Relaxed surfaces of SnO6YTiK (P21/c)

Miller indices refer to the conventional cell with roughly a = 17.7 Å, b = 5.3 Å, c = 5.5 Å, beta = 92.4°. A slab's termination, or an adsorbate's site, needn't be the most stable one. Unless it was free, the lattice is the bulk crystal's, which may come from another functional.

A (100) slab (4 K, 24 O, 4 Sn, 4 Ti and 4 Y atoms), relaxed in r2SCAN+rVV10:
40
Lattice="5.3102 0 0 0 5.4699 0 0 0 30.8132" pbc="T T F"
K 5.24 1.027 7.787
K 2.725 3.762 7.787
O 2.508 1.002 8.092
O 0.147 3.737 8.092
Ti 2.682 1.017 9.813
Ti 5.283 3.752 9.813
O 3.753 2.65 10.006
O 4.213 5.385 10.006
O 1.153 2.239 10.448
O 1.502 4.974 10.448
Y 0.088 0.767 11.865
Y 2.568 3.502 11.865
O 3.322 1.366 12.3
O 4.643 4.101 12.3
O 1.077 2.237 13.402
O 1.578 4.972 13.402
Sn 2.641 1.039 14.164
Sn 0.014 3.774 14.164
O 4.421 0.131 14.783
O 3.544 2.866 14.783
O 1.766 1.217 16.03
O 0.889 3.952 16.03
Sn 5.296 0.308 16.65
Sn 2.669 3.043 16.65
O 4.233 1.846 17.412
O 3.732 4.581 17.412
O 1.988 2.716 18.513
O 0.667 5.451 18.513
Y 2.743 0.581 18.949
Y 5.223 3.316 18.949
O 4.157 1.844 20.365
O 3.808 4.579 20.365
O 1.558 1.433 20.808
O 1.097 4.167 20.808
Ti 0.027 0.331 21
Ti 2.628 3.066 21
O 5.163 0.346 22.721
O 2.803 3.081 22.721
K 2.585 0.32 23.027
K 0.07 3.055 23.027

A (11-2) slab (20 K, 120 O, 20 Sn, 20 Ti and 20 Y atoms), relaxed in r2SCAN+rVV10:
200
Lattice="11.9462 0 0 -5.0384 17.773 0 0 0 27.9628" pbc="T T F"
K 7.846 10.858 7.406
O 7.505 6.578 7.467
O 8.37 0.115 8.025
O 11.116 1.151 7.991
O -2.1 12.68 8.229
O 3.757 12.924 8.224
O 6.938 3.509 8.366
Ti 7.844 5.322 8.538
Sn 5.24 17.23 8.546
K 5.355 7.753 8.761
O 5.508 10.659 8.768
O 7.119 16.34 8.777
Sn 7.768 1.752 8.866
Y 2.115 4.043 8.943
K -0.62 10.442 8.907
Ti 5.32 12.402 8.884
Y -0.679 14.28 8.851
O 0.862 15.915 8.903
O 7.127 13.089 8.985
O -0.075 3.907 9.147
O 4.722 15.412 9.056
O 3.835 5.426 9.223
O 3.739 2.604 9.268
O 9.525 5.466 9.295
O 1.003 13.032 9.349
O -0.721 7.662 9.396
Y 2.755 14.522 9.475
O 9.265 2.671 9.672
Ti -0.546 5.97 9.706
O -2.398 15.275 9.674
Sn -3.261 17.077 9.714
Sn 11.24 2.077 9.769
Ti -3.073 12.586 9.784
O 1.289 1.269 9.933
O 1.357 5.978 9.87
K 2.983 10.579 9.882
Y 5.314 3.972 10.045
O 6.869 5.819 10.026
O 8.796 10.851 10.006
O 6.435 1.165 10.274
K 8.829 8.071 10.316
O 10.316 0.19 10.44
Y 6.491 14.787 10.526
O -1.419 17.727 10.521
O 3.328 7.985 10.561
Sn 0.62 17.019 10.581
O 5.025 12.929 10.656
O -1.288 13.02 10.747
Ti 3.076 6.294 10.774
Sn 3.008 1.865 11.048
O 2.226 3.728 11.092
O 2.543 16.365 11.125
O 0.695 10.931 11.239
Ti 0.605 12.665 11.172
Y 9.169 4.207 11.277
K 6.486 10.626 11.354
O 0.066 15.276 11.445
O 7.053 3.661 11.542
O -0.893 5.699 11.55
O 2.476 13.441 11.483
O -3.978 16.403 11.468
K 0.734 8.293 11.642
O 8.107 13.446 11.577
O 11.066 2.775 11.696
O 4.778 5.605 11.704
O 6.493 7.993 11.86
O 4.623 2.671 11.969
Ti 6.625 6.284 11.976
Y -2.053 14.882 11.989
Sn 4.191 17.22 11.989
O 5.003 15.382 12.079
O 8.522 6.164 12.271
Sn 6.53 1.912 12.384
Ti 4.184 12.852 12.385
O 8.517 1.333 12.492
Y 0.696 4.322 12.489
O 2.173 6.204 12.513
K -1.747 10.83 12.47
O 5.643 0.073 12.644
O 4.011 11.147 12.563
O 1.831 1.355 12.759
O -1.56 8.184 12.986
K 4.186 8.485 12.996
Y 1.775 15.037 13.025
O 0.359 13.102 13.061
O 10.862 0.176 13.209
Ti -1.738 6.49 13.244
Sn -4.141 17.346 13.245
O 5.873 13.13 13.276
O 9.485 3.946 13.486
Sn 10.225 2.082 13.57
Y 4.437 4.385 13.596
O 7.899 11.231 13.594
Ti 7.744 12.953 13.554
O -2.188 16.59 13.594
O 3.357 16.593 13.821
O 6.328 5.831 13.922
K 1.765 10.911 13.866
O -2.256 13.603 13.857
O 7.378 15.512 13.941
O 2.322 3.999 14.021
O 3.372 13.68 14.041
O 6.344 2.918 14.142
O 0.01 5.908 14.105
K 7.936 8.6 14.097
O -0.058 2.921 14.369
Ti 1.957 6.558 14.409
O 1.801 8.28 14.368
Y 5.264 15.126 14.367
Sn -0.524 17.429 14.393
O 0.216 15.565 14.477
Sn 1.896 2.165 14.718
O 3.827 6.381 14.687
Ti -0.508 13.021 14.719
O 3.877 1.562 14.754
Y 7.926 4.474 14.937
O 9.342 6.408 14.902
K 5.514 11.026 14.967
O -0.686 11.327 14.976
O 0.962 0.383 15.204
O 9.096 1.665 15.319
O 5.69 8.364 15.4
O 7.528 13.307 15.45
O 6.222 0.405 15.471
K -0.498 8.681 15.492
Y -2.941 15.189 15.474
Ti 5.516 6.659 15.578
Sn 3.17 17.599 15.579
O 1.179 13.347 15.692
O 4.698 4.129 15.883
Sn 5.509 2.291 15.974
Y -0.193 4.629 15.974
Ti 3.076 13.227 15.987
O 5.078 16.84 15.994
O 3.208 11.518 16.103
K -2.979 11.218 16.32
O 4.923 13.906 16.259
O -1.365 16.736 16.267
O 1.593 6.065 16.385
O -1.352 13.812 16.413
O 2.648 15.85 16.42
O 1.733 3.108 16.495
O 9.635 4.235 16.518
O 7.224 6.07 16.48
K 3.215 8.885 16.609
O 9.006 8.58 16.724
Y 0.531 15.303 16.685
O 7.157 3.146 16.838
Ti 9.095 6.846 16.791
O -4.472 15.783 16.871
Sn 6.693 17.646 16.915
O -0.958 6.491 17.216
Ti 6.625 13.217 17.189
O 4.675 6.582 17.307
O 11.12 1.784 17.442
Sn 9.081 2.492 17.382
Y 3.209 4.724 17.437
O 6.372 11.526 17.402
O 4.423 1.548 17.522
K 0.872 11.44 17.647
O 8.304 0.573 17.689
O 2.832 13.692 17.937
Y 4.386 15.539 17.917
O 1.503 0.469 18.03
O 0.904 8.66 17.957
K 6.718 8.932 18.08
O -3.603 13.533 18.093
Sn 1.016 2.434 18.249
Ti 0.827 6.925 18.178
Sn -1.54 17.434 18.194
O 0.152 4.236 18.289
Ti -1.7 13.541 18.257
O 0.436 16.84 18.291
Y 6.946 4.989 18.488
O 8.697 6.479 18.614
O -1.524 11.849 18.567
O 0.175 14.045 18.668
O 5.866 14.085 18.74
O 5.962 16.907 18.695
O -2.171 15.604 18.816
O 4.979 4.099 18.907
O 2.574 6.422 18.977
Y -4.36 15.468 19.02
O 8.839 3.596 19.06
Y 10.379 5.231 19.112
Ti 4.38 7.109 19.079
K -1.625 9.069 19.055
Sn 1.933 17.759 19.097
O 2.582 3.17 19.186
O 4.193 8.852 19.195
K 4.345 11.758 19.202
Sn 4.461 2.281 19.417
Ti 1.857 14.189 19.425
O 2.763 16.002 19.597
O 5.943 6.587 19.739
O -0.146 6.831 19.734
O 6.369 1.623 19.938
O 3.623 0.587 19.972
O 2.195 12.933 20.495
K 1.855 8.653 20.557

A (111) slab (12 K, 72 O, 12 Sn, 12 Ti and 12 Y atoms), relaxed in r2SCAN+rVV10:
120
Lattice="7.6235 0 0 3.2012 18.1939 0 0 0 27.0789" pbc="T T F"
O 2.863 3.666 7.855
O 6.698 3.694 8.08
O 3.332 13.776 8.219
Ti 1.022 4.234 8.277
Ti 4.731 4.301 8.255
O 4.758 5.991 8.388
O 8.29 14.768 8.484
O 8.635 5.902 8.554
K 4.861 8.814 8.906
K 8.596 8.768 8.942
O 6.96 17.362 8.967
Sn 10.127 15.319 9.051
Sn 6.446 15.452 9.086
O 0.986 0.787 9.206
O 6.141 13.513 9.186
O 7.037 10.813 9.569
O 4.469 15.964 9.593
Y 2.832 1.865 9.762
Y 6.853 2.018 9.778
O 2.513 11.298 9.815
Y 8.233 12.697 9.773
O 1.13 3.466 9.947
O 4.545 3.751 9.945
Y 4.232 12.809 9.986
O 9.714 17.063 10.046
O 4.902 1.279 10.413
K 2.917 5.934 10.465
K 6.657 5.885 10.457
O 2.948 8.587 10.716
O 9.953 14.124 10.694
Sn 7.817 17.526 10.838
Sn 4.053 17.6 10.771
O 6.555 8.495 10.947
O 7.114 15.588 11.022
Ti 6.7 10.223 11.243
Ti 2.796 10.228 11.325
O 4.77 10.876 11.301
O 2.685 0.061 11.382
O 7.707 1.066 11.638
O 6.657 3.444 11.555
O 8.575 10.275 11.822
O 7.371 12.683 11.804
O 2.848 2.857 11.902
Ti 4.795 3.505 11.969
Ti 0.935 3.513 12.052
O 4.777 13.777 12.067
O 1.087 5.218 12.285
O 4.661 5.16 12.437
O 3.542 16.396 12.479
Sn 2.824 14.449 12.622
Sn 6.639 14.403 12.609
K 8.647 7.82 12.718
K 4.787 7.827 12.793
O 2.631 12.451 12.796
O 8.248 17.866 12.8
O 3.195 9.91 13.313
O 8.565 14.935 13.329
Y 3.11 1.089 13.435
O 6.478 10.293 13.486
Y 4.699 11.785 13.463
Y 6.803 1.015 13.616
O 5.024 2.506 13.593
Y 8.392 11.711 13.644
O 6.139 16.058 13.75
O 0.684 2.89 13.766
O 1.248 0.349 14.283
K 6.715 4.973 14.285
O 6.455 13.128 14.279
K 2.856 4.98 14.361
Sn 4.256 16.545 14.457
Sn 8.064 16.59 14.47
O 6.842 7.64 14.642
O 3.538 14.598 14.6
O 2.791 7.581 14.794
Ti 2.943 9.287 15.027
O 9.926 17.217 15.011
Ti 6.707 9.295 15.11
O 8.655 9.942 15.177
O 4.132 0.116 15.275
O 2.928 2.524 15.257
O 3.795 11.734 15.441
O 4.845 9.356 15.524
O 8.817 12.739 15.697
O 6.732 1.924 15.778
Ti 1.083 2.572 15.754
Ti 4.802 2.576 15.836
O 4.947 4.305 16.132
O 7.59 15.406 16.057
Sn 6.887 13.467 16.241
Sn 3.027 13.394 16.308
O 0.931 4.212 16.363
O 4.751 16.869 16.385
K 4.845 6.914 16.621
K 8.585 6.866 16.614
O 6.6 11.52 16.666
O 4.989 13.931 17.033
O 6.958 9.049 17.134
O 2.749 9.333 17.132
Y 10.472 18.184 17.092
Y 3.269 0.103 17.306
O 1.366 1.502 17.264
Y 4.649 10.781 17.301
Y 8.67 10.935 17.317
O 4.465 1.987 17.51
O 10.235 15.03 17.486
O 2.893 12.013 17.873
O 8.562 17.481 17.893
Sn 8.258 15.541 17.993
Sn 4.576 15.675 18.028
K 2.907 4.031 18.137
O 7.744 13.632 18.112
K 6.641 3.985 18.173
O 2.867 6.898 18.525
O 6.413 16.225 18.595
O 6.745 6.808 18.691
Ti 6.771 8.498 18.824
Ti 2.857 8.566 18.802
O 3.748 17.218 18.86
O 4.805 9.106 18.999
O 8.639 9.134 19.224

A (011) slab (12 K, 72 O, 12 Sn, 12 Ti and 12 Y atoms), relaxed in r2SCAN+rVV10:
120
Lattice="7.6235 0 0 -0.4976 17.6867 0 0 0 25.6036" pbc="T T F"
K 2.886 7.387 7.677
O 1.009 2.041 7.78
O 4.391 5.144 7.823
O 3.788 0.492 7.902
K 6.62 7.582 7.911
O 4.703 12.416 7.947
O 1.147 4.821 7.98
O 4.651 15.574 7.986
Y 6.963 3.446 8.126
O 2.962 10.072 8.052
O 6.582 10.279 8.101
O 7.056 14.219 8.119
Y 2.839 3.332 8.197
Ti 6.626 11.989 8.224
Ti 2.882 11.763 8.253
O 0.999 12.129 8.285
Sn 2.818 16.343 8.42
Sn 6.486 16.093 8.488
O 0.792 16.834 8.741
O 4.964 2.852 8.879
O 2.523 14.457 8.887
O 6.555 0.334 9.063
O 6.666 5.239 9.486
Sn 0.877 1.041 9.589
Ti 4.748 5.415 9.594
O 1.103 7.195 9.647
Sn 4.667 1.045 9.692
Ti 0.97 5.468 9.782
O 4.648 7.155 9.76
Y 4.611 13.864 9.762
K 1.007 9.846 9.901
O 2.863 4.738 10.027
K 4.789 9.818 10.025
Y 0.742 13.825 9.972
O 2.696 1.855 10.063
O 0.065 2.83 10.067
O 3.133 12.042 10.074
O 6.474 12.347 10.077
O 3.418 16.88 10.304
O 6.326 15.342 10.357
O 0.38 0.282 11.544
O 5.058 1.805 11.534
K 6.721 7.338 11.647
O 5.04 4.764 11.722
O 0.706 5.192 11.689
K 2.893 7.358 11.748
O 1.013 12.363 11.736
Y 3.145 3.328 11.821
O 6.846 9.997 11.843
O 3.648 14.26 11.751
O 1.09 15.342 11.78
Y 6.811 3.325 11.961
O 2.821 10.022 12.024
Ti 2.944 11.743 12.007
Ti 6.735 11.708 12.042
Sn 2.935 16.109 12.149
Sn 6.77 16.121 12.162
O 4.863 11.929 12.26
O 4.871 16.777 12.711
O 1.258 2.829 12.788
O 6.545 14.234 12.815
O 2.932 0.285 12.893
O 2.941 5.133 13.344
Sn 1.034 0.941 13.442
Sn 4.869 0.953 13.455
Ti 4.86 5.32 13.597
Ti 1.069 5.354 13.562
O 4.982 7.04 13.58
Y 0.993 13.738 13.642
O 6.714 1.72 13.824
O 0.957 7.065 13.761
Y 4.659 13.734 13.783
O 4.155 2.803 13.852
O 6.791 4.699 13.867
K 4.911 9.704 13.855
O 7.097 11.871 13.915
O 2.763 12.299 13.882
K 1.083 9.724 13.957
O 2.746 15.257 14.07
O -0.2 16.781 14.06
O 1.477 1.72 15.247
O 4.386 0.182 15.299
O 1.329 4.715 15.527
O 4.671 5.021 15.53
O 0.115 14.232 15.537
O 5.107 15.208 15.54
Y 7.062 3.237 15.632
K 3.015 7.244 15.578
O 4.941 12.324 15.576
K 6.797 7.216 15.703
Y 3.193 3.198 15.842
O 3.156 9.907 15.844
Ti 6.833 11.594 15.821
Sn 3.136 16.017 15.912
O 6.701 9.867 15.957
Ti 3.055 11.648 16.009
Sn 6.927 16.022 16.014
O 1.138 11.823 16.118
O 1.249 16.728 16.541
O 5.28 2.605 16.717
O 2.84 14.21 16.725
O 7.012 0.228 16.863
Sn 1.318 0.969 17.116
Sn 4.986 0.72 17.184
O 6.804 4.933 17.319
Ti 1.178 5.074 17.379
Ti 4.921 5.3 17.351
Y 4.965 13.73 17.407
O 0.747 2.843 17.484
O 1.222 6.783 17.503
Y 0.841 13.616 17.477
O 3.152 1.488 17.618
O 4.841 6.99 17.551
O 6.656 12.242 17.623
O 3.1 4.647 17.657
K 1.184 9.48 17.692
O 4.016 16.57 17.702
O 3.412 11.919 17.78
O 6.794 15.021 17.824
K 4.918 9.675 17.926

A (21-2) slab (20 K, 120 O, 20 Sn, 20 Ti and 20 Y atoms), relaxed in r2SCAN+rVV10:
200
Lattice="11.9462 0 0 2.187 18.1829 0 0 0 29.1451" pbc="T T F"
O 7.473 6.376 7.197
K 5.286 7.576 8.115
Ti 7.851 5.403 8.509
O 11.104 1.312 8.609
O 6.914 3.634 8.635
O 8.37 0.253 8.836
O 11.233 7.831 8.93
Y 2.132 4.296 9.113
O 3.845 5.706 9.158
O 9.52 5.721 9.24
O 11.889 4.181 9.294
Sn 7.77 1.999 9.408
K 3.057 11.162 9.421
Sn 12.481 17.9 9.426
Ti 11.414 6.263 9.543
O 3.752 2.929 9.669
O 1.383 6.345 9.749
K 8.883 8.366 9.67
O 10.928 13.69 9.735
O 5.136 13.464 9.764
O 2.41 17.081 9.795
O 6.868 6.228 9.862
O 9.257 3.063 10.041
O 3.385 8.481 10.008
O 8.083 16.738 9.979
Sn 11.239 2.499 10.223
Y 5.318 4.405 10.224
Y 6.552 15.117 10.161
O 11.97 16.188 10.223
Ti 12.525 13.333 10.434
O 1.294 1.747 10.511
Ti 3.09 6.858 10.537
O 2.401 13.998 10.494
O 12.695 11.607 10.625
Sn 3.964 17.959 10.614
K 6.568 11.492 10.765
Y 9.966 15.446 10.762
O 6.43 1.697 10.889
K 12.628 8.991 10.932
O 8.221 13.951 10.855
O 4.818 16.173 10.865
O 10.324 0.74 11.187
O 3.614 0.531 11.331
O 2.241 4.34 11.286
O 6.546 8.735 11.296
Ti 4.137 13.609 11.295
Y 9.169 4.841 11.392
O 11.044 6.358 11.418
Sn 3.012 2.499 11.543
Sn 7.837 18.045 11.497
O 4.795 6.329 11.563
O 7.054 4.357 11.734
Ti 6.639 7.057 11.699
K 10.197 11.749 11.724
O 4.082 11.936 11.803
Y 13.718 15.847 11.798
O 11.076 3.507 12.009
O 8.523 6.949 12.029
O 12.216 14.058 12.139
O 9.767 17.486 12.116
O 5.934 14.14 12.228
O 4.627 3.451 12.318
O 2.202 7.06 12.27
O 10.373 9.075 12.417
K 4.202 9.337 12.433
Y 0.709 5.182 12.539
O 3.245 17.576 12.452
O 7.3 16.44 12.6
Ti 7.807 13.881 12.72
Sn 9.23 0.272 12.837
Sn 6.534 2.765 12.843
Ti 10.218 7.437 12.934
O 9.688 14.66 12.919
O 8.522 2.213 13.029
O 7.902 12.172 13.023
O 3.385 14.68 13.02
K 1.792 11.961 13.15
Y 5.173 16.138 13.209
O 12.207 16.65 13.23
O 1.836 2.261 13.297
O 5.636 0.994 13.39
K 7.924 9.597 13.55
O 9.487 4.943 13.604
Y 4.447 5.421 13.622
O 6.337 6.914 13.712
O 1.81 9.377 13.822
O 10.864 1.182 13.918
O 11.968 6.997 13.889
Ti 11.41 14.216 13.881
Sn 10.238 3.122 13.969
Sn 0.893 0.585 14.067
O 2.335 5.094 14.109
Ti 1.954 7.682 14.097
Y 9.004 16.454 14.213
K 5.474 12.26 14.27
O 11.248 12.546 14.281
O 6.351 4.04 14.408
O 3.83 7.544 14.427
O 7.558 14.564 14.542
O 5.028 18.072 14.53
O 11.898 4.086 14.615
O 9.368 7.593 14.604
O 13.096 14.614 14.718
O 10.575 18.118 14.737
Y 7.922 5.704 14.932
O 5.678 9.612 14.864
K 11.451 9.897 14.875
Ti 3.026 14.476 15.048
O 2.645 17.064 15.037
Sn 1.899 3.39 15.079
Sn 4.501 0.853 15.176
O 3.875 2.792 15.227
Ti 5.516 7.941 15.264
O 3.17 12.781 15.324
O 4.958 15.16 15.256
O 10.589 15.243 15.433
Y 12.478 16.736 15.523
O 7.439 17.215 15.541
K 9.002 12.561 15.595
O 0.957 1.714 15.848
O 9.103 2.98 15.755
O 4.719 5.507 15.915
Y 11.753 6.02 15.936
K 3.188 10.196 15.995
O 6.217 1.762 16.117
O 1.595 7.477 16.126
O 9.024 9.985 16.122
O 7.238 7.498 16.226
Ti 6.708 14.72 16.211
Sn 8.205 1.21 16.302
Sn 5.509 3.703 16.308
Ti 9.119 8.276 16.426
O 9.626 5.718 16.545
Y 4.271 16.976 16.606
O 1.735 4.582 16.693
K 12.724 12.82 16.712
O 6.552 13.083 16.728
O 10.112 0.524 16.827
O 10.992 8.018 16.917
O 2.778 15.098 16.875
O 7.159 4.672 17.029
O 4.71 8.1 17.006
O 3.663 0.468 17.136
O 8.402 15.209 17.116
Y 3.208 6.31 17.347
O 12.844 10.221 17.342
K 6.729 10.409 17.421
Ti 10.287 15.101 17.447
O 9.872 17.801 17.411
Sn 11.727 1.475 17.602
Sn 9.089 4.112 17.649
O 12.131 15.828 17.582
O 5.882 15.799 17.727
O 11.125 3.443 17.814
Ti 12.789 8.549 17.85
O 10.38 13.423 17.849
Y 7.757 17.317 17.753
O 2.739 17.818 17.859
O 4.415 3.235 17.958
K 4.298 13.167 18.213
O 8.309 2.277 18.256
O 12.108 5.985 18.28
O 8.705 8.207 18.29
Y 6.96 6.711 18.383
K 10.358 10.666 18.38
Sn 1.016 4.198 18.531
O 4.231 10.551 18.52
O 1.499 2.228 18.634
Ti 1.89 15.299 18.608
O 2.579 8.16 18.651
Ti 4.401 8.825 18.711
Sn 3.5 1.476 18.922
O 4.956 5.97 18.922
Y 11.608 17.752 18.922
Y 10.374 7.041 18.984
O 5.482 0.912 19.104
O 13.541 13.677 19.137
O 8.843 5.42 19.166
O 2.57 5.077 19.35
O 10.058 15.93 19.283
O 5.998 8.467 19.41
O 11.79 8.693 19.381
O 3.596 15.812 19.396
O 10.987 1.046 19.476
K 8.043 13.792 19.475
Ti 5.512 15.894 19.602
Sn 6.969 1.975 19.737
Sn 4.445 4.257 19.719
K 1.923 10.996 19.725
O 7.406 16.436 19.906
O 5.037 17.976 19.852
O 13.081 16.452 19.988
Y 2.848 17.862 20.032
O 5.693 14.327 20.215
O 6.369 3.722 20.309
O 7.825 0.341 20.51
O 3.635 2.662 20.536
Ti 9.075 16.755 20.636
K 11.64 14.582 21.03
O 9.453 15.781 21.948

A (012) slab (20 K, 120 O, 20 Sn, 20 Ti and 20 Y atoms), relaxed in r2SCAN+rVV10:
200
Lattice="11.9462 0 0 -0.3176 17.6909 0 0 0 28.4435" pbc="T T F"
O 9.908 12.318 7.74
O 3.749 12.418 7.741
K 11.284 10.254 7.847
O 5.329 10.114 8.21
O 3.341 17.408 8.193
O 6.393 0.746 8.332
Ti 5.35 11.813 8.302
O 2.712 6.189 8.599
K 2.826 9.98 8.583
O 7.143 12.497 8.6
Y 11.292 13.77 8.621
Sn 5.245 16.673 8.628
O 7.128 15.782 8.75
O 1.008 12.382 8.84
O 0.909 15.352 8.826
O 4.732 14.811 8.888
O 2.208 3.008 9.013
Ti 8.88 11.884 9.167
Y 2.807 13.806 9.192
Sn 3.047 1.2 9.266
O 8.952 10.136 9.255
Ti 3.106 4.775 9.434
K 8.858 7.491 9.401
O 9.526 14.584 9.535
Y 9.346 3.366 9.652
O 10.989 1.946 9.808
O 7.138 3.282 9.844
Sn 8.685 16.371 9.795
O 11.049 4.75 10.095
O 5.003 12.203 10.147
Sn 6.499 1.383 10.23
O 4.53 2.005 10.209
O 4.796 4.803 10.194
O 8.521 0.612 10.269
K 0.767 7.125 10.281
O 0.694 9.991 10.324
O 10.692 12.2 10.268
Y 6.51 13.973 10.257
K 6.518 9.675 10.447
O 6.585 6.9 10.507
O 1.728 0.442 10.604
Ti 0.613 11.721 10.573
Sn 0.647 16.184 10.64
O 5.268 17.138 10.614
Ti 6.665 5.164 10.668
O 8.598 5.215 10.744
O 10.53 16.883 10.691
Y 0.598 3.218 10.753
O 2.174 5.022 10.999
O 2.467 12.462 11.033
O 2.557 15.442 11.093
O 8.12 12.491 11.177
O 0.069 14.338 11.231
O 7.952 15.466 11.433
Sn 10.243 1.003 11.484
K 4.188 7.253 11.56
O 10.452 7.105 11.706
K 10.237 9.816 11.653
O 4.055 10.037 11.747
Y 9.896 13.853 11.732
O 9.462 2.862 11.754
Ti 10.272 5.373 11.782
Ti 4.201 11.755 11.797
O 5.029 14.363 11.903
Y 4.426 3.292 12.015
Sn 4.199 16.18 12.056
O 6.333 1.828 12.227
O 2.319 2.73 12.222
O 11.85 1.688 12.496
O 6.336 4.728 12.457
O 0.367 11.9 12.529
O 0.049 4.64 12.595
O 3.799 0.293 12.818
Sn 1.812 0.877 12.802
O 7.911 10.011 12.822
O 5.873 11.93 12.78
Y 1.781 13.843 12.752
O 0.609 16.713 12.789
Ti 1.913 5.248 12.999
O 1.77 6.966 13.049
K 7.935 7.294 12.972
K 1.787 9.638 12.997
Ti 7.746 11.728 12.987
O 9.048 0.276 13.081
Y 7.918 3.23 13.236
O 3.804 5.101 13.252
Sn 7.794 16.128 13.316
O 9.704 12.333 13.427
O 5.822 16.747 13.368
O 9.377 5.106 13.471
O 3.377 12.359 13.596
O 9.755 15.332 13.554
O 7.372 14.215 13.762
O 3.349 15.295 13.769
Sn 5.497 0.888 13.994
Y 5.256 13.758 14.102
O 4.764 2.753 14.174
O 5.651 6.997 14.22
K 5.521 9.656 14.167
O 11.274 9.932 14.223
Ti 11.45 11.646 14.161
Y 11.67 3.17 14.341
Ti 5.476 5.283 14.283
K 11.405 7.272 14.276
O 0.215 14.175 14.27
Sn 11.429 16.04 14.45
O 1.631 1.634 14.674
O 9.554 2.713 14.682
O 1.603 4.57 14.848
O 7.171 1.596 14.89
O 7.222 4.596 15.016
O 7.549 11.822 14.973
O 11.104 0.181 15.075
Sn 9.132 0.8 15.127
O 1.176 11.827 15.191
Y 9.008 13.698 15.208
K 3.193 7.291 15.446
O 3.21 9.963 15.395
Ti 3.067 11.68 15.444
O 7.878 16.653 15.362
Ti 9.18 5.201 15.456
K 8.991 9.634 15.472
O 9.015 6.917 15.621
Sn 3.167 16.051 15.642
O 1.181 16.635 15.625
O 4.371 0.215 15.655
Y 3.199 3.085 15.692
O 11.053 4.999 15.664
O 4.931 12.289 15.849
O 4.612 5.028 15.914
O 5.076 15.24 15.947
O 10.59 12.2 15.987
O 2.661 14.198 16.222
O 10.593 15.1 16.216
Sn 0.781 0.748 16.387
Y 0.554 13.636 16.429
O 11.897 2.565 16.54
Ti 0.779 5.173 16.646
Y 7.03 3.075 16.711
O 0.925 6.891 16.696
O 6.474 9.824 16.738
Ti 6.654 11.556 16.662
O 7.464 14.066 16.689
K 6.689 7.113 16.79
K 0.792 9.676 16.884
O 8.974 1.462 17.011
Sn 6.683 15.926 16.959
O 4.911 2.59 17.213
O 8.806 4.437 17.266
O 2.423 1.487 17.351
O 2.513 4.466 17.411
O 2.806 11.906 17.444
O 8.328 11.713 17.699
Y 4.382 13.71 17.691
O 6.396 0.045 17.752
Sn 4.333 0.744 17.803
Ti 10.261 11.765 17.775
O 3.252 16.486 17.84
O 11.34 17.481 17.829
Ti 4.367 5.207 17.87
O 10.341 10.028 17.936
K 10.408 7.253 17.996
O 4.285 6.937 18.119
Y 10.416 2.955 18.187
O 6.234 4.728 18.176
K 4.213 9.804 18.162
O 0.183 12.125 18.25
O 0.45 14.923 18.234
Sn 10.426 15.545 18.214
O 8.405 16.316 18.175
O -0.023 4.725 18.296
O 5.877 12.178 18.348
Sn 8.241 0.557 18.649
O 9.788 13.646 18.599
O 5.937 14.982 18.636
Y 7.58 13.562 18.791
O 7.4 2.344 18.909
K 8.068 9.438 19.043
Ti 1.874 12.153 19.01
O 7.974 6.792 19.189
Sn 1.933 15.728 19.178
Y 2.172 3.122 19.252
Ti 8.046 5.045 19.276
O 2.772 13.92 19.431
O 4.071 1.577 19.617
O 0.248 2.117 19.556
O 3.972 4.546 19.603
O 9.798 1.146 19.694
Sn 11.681 0.255 19.816
Y 5.634 3.158 19.823
O 9.783 4.431 19.843
O 2.268 10.739 19.845
K 2.154 6.948 19.861
Ti 11.576 5.115 20.142
O 10.533 16.182 20.112
O 11.597 6.814 20.233
O 1.321 17.212 20.251
K 5.642 6.674 20.596
O 1.231 4.51 20.703
O 7.018 4.61 20.703

A (010) slab (8 K, 48 O, 8 Sn, 8 Ti and 8 Y atoms), relaxed in r2SCAN+rVV10 with the first 32 atoms held:
80
Lattice="5.4699 0 0 -0.6935 17.6801 0 0 0 25.8441" pbc="T T F"
O 4.101 14.574 10.93
O 1.037 7.313 11.436
Y 4.007 3.542 11.51
K 1.031 10.054 11.507
Sn 1.002 1.242 11.58
Ti 1.026 5.589 11.618
Ti 3.75 12.091 11.571
Sn 3.774 16.438 11.609
K 3.745 7.627 11.682
Y 0.769 14.138 11.679
O 3.739 10.367 11.753
O 0.675 3.106 12.259
O 4.645 0.625 12.483
O 4.876 5.397 12.705
O 2.236 15.676 12.671
O 2.243 12.726 12.754
O 2.141 5.397 13.139
O -0.492 12.726 13.09
O -0.499 15.676 13.173
O 1.91 0.625 13.361
O 3.41 3.106 13.585
O 1.004 10.367 14.091
Ti 3.761 5.589 14.226
K 1.01 7.627 14.162
Y 3.504 14.138 14.165
Sn 1.039 16.438 14.235
Sn 3.737 1.242 14.264
Y 1.273 3.542 14.334
K 3.766 10.054 14.337
Ti 1.015 12.091 14.273
O 3.772 7.313 14.408
O 1.366 14.574 14.914
O 2.04 5.262 7.926
O -0.317 12.709 7.943
O 2.131 0.554 8.019
O 4.714 16.012 8.154
O 3.57 3.206 8.432
K 1.008 7.583 8.617
K 3.772 10.079 8.614
O 1.012 10.333 8.795
Y 3.786 14.194 8.837
Ti 3.54 5.422 8.907
O 3.83 7.135 8.921
Y 1.301 3.515 9.02
Sn 0.924 16.53 8.984
Sn 3.665 1.279 9.068
Ti 0.932 12.059 9.053
O 1.529 14.652 9.413
O 2.746 12.311 9.91
O 5.347 1.898 9.957
O 2.787 17.133 9.982
O -0.157 4.881 10.056
O 2.531 4.939 10.478
O 2.516 2.078 10.563
O -0.025 12.275 10.614
O 0.165 17.027 10.825
O 2.9 17.027 15.019
O 2.71 12.275 15.23
O 5.251 2.078 15.281
O 5.266 4.939 15.367
O 2.578 4.881 15.788
O 2.612 1.898 15.887
O 0.011 12.311 15.934
O 0.052 17.133 15.862
O 4.264 14.652 16.431
Sn 0.93 1.279 16.776
Y 4.036 3.515 16.824
Ti 3.667 12.059 16.791
Ti 0.805 5.422 16.937
O 1.095 7.135 16.923
Sn 3.659 16.53 16.86
O 3.747 10.333 17.049
Y 1.051 14.194 17.007
K 3.743 7.583 17.227
K 1.037 10.079 17.23
O 0.835 3.206 17.412
O 1.979 16.012 17.69
O 4.866 0.554 17.825
O 4.775 5.262 17.918
O 2.418 12.709 17.901
